Relaxed surfaces of Ta17C9N10 (C2/m)

Miller indices refer to the conventional cell with roughly a = 18.1 Å, b = 4.4 Å, c = 11.2 Å, beta = 115.3°. A slab's termination, or an adsorbate's site, needn't be the most stable one. Unless it was free, the lattice is the bulk crystal's, which may come from another functional.

A (010) slab (45 C, 50 N and 85 Ta atoms), relaxed in r2SCAN:
180
Lattice="11.2188 0 0 3.5046 16.423 0 0 0 23.6474" pbc="T T F"
C 10.344 4.28 7.242
C 4.38 12.143 7.242
C 0 0 7.272
C 4.301 0.909 7.278
C 8.642 1.71 7.343
C 12.145 6.877 7.314
C 2.578 9.546 7.314
C 6.082 14.713 7.343
C 10.422 15.514 7.278
N 1.773 2.612 7.366
N 5.211 7.901 7.444
N 9.513 8.522 7.444
N 12.95 13.811 7.366
Ta 6.504 1.245 7.546
N 6.01 3.357 7.523
Ta 8.228 3.907 7.549
N 3.368 5.123 7.538
N 7.886 6.099 7.476
N 6.837 10.324 7.476
N 11.355 11.3 7.538
Ta 6.496 12.516 7.549
N 8.713 13.066 7.523
Ta 8.219 15.178 7.546
Ta 2.114 0.437 7.619
Ta 10.794 2.164 7.621
Ta 3.878 3.002 7.648
Ta 10.025 6.41 7.562
Ta 3.075 7.312 7.563
Ta 7.362 8.212 7.593
Ta 11.648 9.111 7.563
Ta 4.698 10.013 7.562
Ta 10.846 13.421 7.648
Ta 3.929 14.259 7.621
Ta 12.609 15.986 7.619
Ta 1.234 4.677 7.653
Ta 13.489 11.746 7.653
Ta 0 0 9.618
Ta 4.319 0.877 9.608
C 6.436 1.322 9.634
C 8.226 3.926 9.619
Ta 10.399 4.326 9.606
Ta 3.629 5.242 9.62
Ta 7.643 6.041 9.609
C 9.923 6.489 9.627
Ta 12.105 7.009 9.622
C 3.065 7.304 9.649
Ta 5.221 7.723 9.605
Ta 9.502 8.701 9.605
C 11.658 9.12 9.649
Ta 2.618 9.414 9.622
C 4.801 9.934 9.627
Ta 7.08 10.382 9.609
Ta 11.095 11.181 9.62
Ta 4.325 12.097 9.606
C 6.498 12.497 9.619
C 8.287 15.101 9.634
Ta 10.405 15.546 9.608
N 2.133 0.418 9.661
Ta 8.541 1.773 9.652
N 10.768 2.133 9.656
N 3.879 3.053 9.659
Ta 6.063 3.553 9.652
N 1.339 4.79 9.674
N 5.624 5.622 9.669
C 7.362 8.212 9.656
N 9.1 10.801 9.669
N 13.385 11.633 9.674
Ta 8.66 12.87 9.652
N 10.844 13.37 9.659
N 3.955 14.29 9.656
Ta 6.182 14.65 9.652
N 12.591 16.005 9.661
C 0 0 11.824
Ta 2.126 0.5 11.824
C 4.297 0.907 11.824
Ta 6.501 1.201 11.824
C 8.656 1.704 11.824
Ta 10.851 2.171 11.824
N 1.75 2.6 11.824
Ta 3.868 3.008 11.824
N 6.048 3.402 11.824
Ta 8.19 3.899 11.824
C 10.336 4.273 11.824
Ta 1.253 4.64 11.824
N 3.402 5.131 11.824
N 7.864 6.082 11.824
Ta 10.041 6.419 11.824
C 12.141 6.87 11.824
Ta 3.04 7.309 11.824
N 5.214 7.865 11.824
Ta 7.362 8.212 11.824
N 9.51 8.558 11.824
Ta 11.684 9.114 11.824
C 2.583 9.553 11.824
Ta 4.683 10.004 11.824
N 6.859 10.341 11.824
N 11.322 11.292 11.824
Ta 13.47 11.783 11.824
C 4.388 12.15 11.824
Ta 6.534 12.524 11.824
N 8.676 13.021 11.824
Ta 10.856 13.415 11.824
N 12.974 13.823 11.824
Ta 3.873 14.252 11.824
C 6.068 14.719 11.824
Ta 8.222 15.222 11.824
C 10.426 15.516 11.824
Ta 12.598 15.923 11.824
Ta 0 0 14.03
N 2.133 0.418 13.987
Ta 4.319 0.877 14.039
C 6.436 1.322 14.013
Ta 8.541 1.773 13.996
N 10.768 2.133 13.991
N 3.879 3.053 13.988
Ta 6.063 3.553 13.995
C 8.226 3.926 14.029
Ta 10.399 4.326 14.041
N 1.339 4.79 13.973
Ta 3.629 5.242 14.027
N 5.624 5.622 13.979
Ta 7.643 6.041 14.038
C 9.923 6.489 14.02
Ta 12.105 7.009 14.025
C 3.065 7.304 13.999
Ta 5.221 7.723 14.042
C 7.362 8.212 13.991
Ta 9.502 8.701 14.042
C 11.658 9.12 13.999
Ta 2.618 9.414 14.025
C 4.801 9.934 14.02
Ta 7.08 10.382 14.038
N 9.1 10.801 13.979
Ta 11.095 11.181 14.027
N 13.385 11.633 13.973
Ta 4.325 12.097 14.041
C 6.498 12.497 14.029
Ta 8.66 12.87 13.995
N 10.844 13.37 13.988
N 3.955 14.29 13.991
Ta 6.182 14.65 13.996
C 8.287 15.101 14.013
Ta 10.405 15.546 14.039
N 12.591 16.005 13.987
Ta 2.114 0.437 16.029
Ta 10.794 2.164 16.026
Ta 3.878 3.002 16
Ta 1.234 4.677 15.995
Ta 13.489 11.746 15.995
Ta 10.846 13.421 16
Ta 3.929 14.259 16.026
Ta 12.609 15.986 16.029
Ta 6.504 1.245 16.102
N 6.01 3.357 16.124
Ta 8.228 3.907 16.099
N 3.368 5.123 16.109
Ta 10.025 6.41 16.085
Ta 3.075 7.312 16.084
Ta 7.362 8.212 16.055
Ta 11.648 9.111 16.084
Ta 4.698 10.013 16.085
N 11.355 11.3 16.109
Ta 6.496 12.516 16.099
N 8.713 13.066 16.124
Ta 8.219 15.178 16.102
N 7.886 6.099 16.172
N 5.211 7.901 16.203
N 9.513 8.522 16.203
N 6.837 10.324 16.172
C 8.642 1.71 16.304
N 1.773 2.612 16.282
C 12.145 6.877 16.333
C 2.578 9.546 16.333
N 12.95 13.811 16.282
C 6.082 14.713 16.304
C 0 0 16.375
C 4.301 0.909 16.369
C 10.344 4.28 16.405
C 4.38 12.143 16.405
C 10.422 15.514 16.369

A (20-3) slab (27 C, 30 N and 51 Ta atoms), relaxed in r2SCAN:
108
Lattice="4.3737 0 0 -2.1868 24.637 0 0 0 26.2697" pbc="T T F"
N 0 5.771 7.537
Ta 0 7.737 7.924
N 2.187 7.869 7.881
N 0 21.302 7.946
C 0 9.968 8.083
Ta 2.187 21.397 8.078
C 2.187 23.429 8.228
Ta 2.187 9.971 8.359
C 2.187 12.135 8.484
Ta 0 23.452 8.542
C 2.187 0.944 8.691
Ta 0 12.066 8.844
Ta 0 0.876 9.046
N 0 14.215 8.992
N 0 2.992 9.148
Ta 0 5.093 9.229
C 2.187 16.339 9.191
Ta 2.187 14.152 9.257
Ta 2.187 2.885 9.481
Ta 0 16.19 9.562
N 2.187 5.055 9.665
N 0 18.422 9.727
Ta 2.187 18.364 9.849
C 0 7.217 9.927
Ta 2.187 7.279 9.989
C 2.187 20.618 9.984
Ta 0 20.617 10.121
Ta 0 9.437 10.365
C 2.187 9.503 10.389
Ta 2.187 22.818 10.503
C 0 22.891 10.569
N 0 11.647 10.846
Ta 2.187 11.693 10.783
N 0 0.398 11.039
Ta 2.187 0.463 10.99
N 2.187 13.779 11.219
N 2.187 2.593 11.422
Ta 2.187 15.912 11.536
N 0 15.958 11.578
Ta 2.187 4.704 11.898
N 0 4.793 11.856
C 2.187 18.096 11.916
Ta 0 18.192 12.017
C 2.187 6.9 12.135
Ta 0 6.969 12.148
Ta 2.187 20.299 12.229
C 0 20.363 12.27
Ta 2.187 9.116 12.522
C 0 9.106 12.564
Ta 0 22.512 12.74
N 2.187 22.485 12.681
N 2.187 11.264 12.933
Ta 0 11.219 12.981
Ta 0 0 13.135
C 2.187 0 13.135
N 0 13.373 13.337
Ta 2.187 13.418 13.289
Ta 2.187 2.125 13.529
N 0 2.152 13.588
Ta 0 15.521 13.748
C 2.187 15.531 13.706
Ta 0 4.338 14.041
C 2.187 4.274 14
C 0 17.737 14.134
Ta 2.187 17.668 14.122
Ta 2.187 6.445 14.253
C 0 6.541 14.354
N 2.187 19.844 14.414
Ta 0 19.933 14.371
Ta 0 8.725 14.734
N 2.187 8.679 14.692
N 0 22.044 14.848
N 0 10.858 15.051
N 2.187 24.239 15.23
Ta 0 24.174 15.28
N 2.187 12.99 15.424
Ta 0 12.944 15.486
C 2.187 1.746 15.701
Ta 0 1.819 15.767
C 0 15.134 15.881
Ta 2.187 15.2 15.905
Ta 2.187 4.02 16.149
C 0 4.019 16.286
Ta 0 17.358 16.28
C 2.187 17.42 16.343
Ta 0 6.273 16.421
N 2.187 6.215 16.543
N 0 19.582 16.605
Ta 2.187 8.447 16.708
Ta 0 21.753 16.789
Ta 0 10.485 17.013
Ta 2.187 19.544 17.041
C 0 8.299 17.079
N 2.187 21.645 17.122
Ta 2.187 23.761 17.224
N 2.187 10.422 17.278
Ta 2.187 12.571 17.426
C 0 23.693 17.579
Ta 2.187 1.185 17.728
C 0 12.502 17.785
Ta 0 14.666 17.91
C 0 1.208 18.042
Ta 0 3.24 18.192
C 2.187 14.669 18.187
N 2.187 3.335 18.324
Ta 2.187 16.9 18.346
N 0 16.768 18.389
N 2.187 18.866 18.733
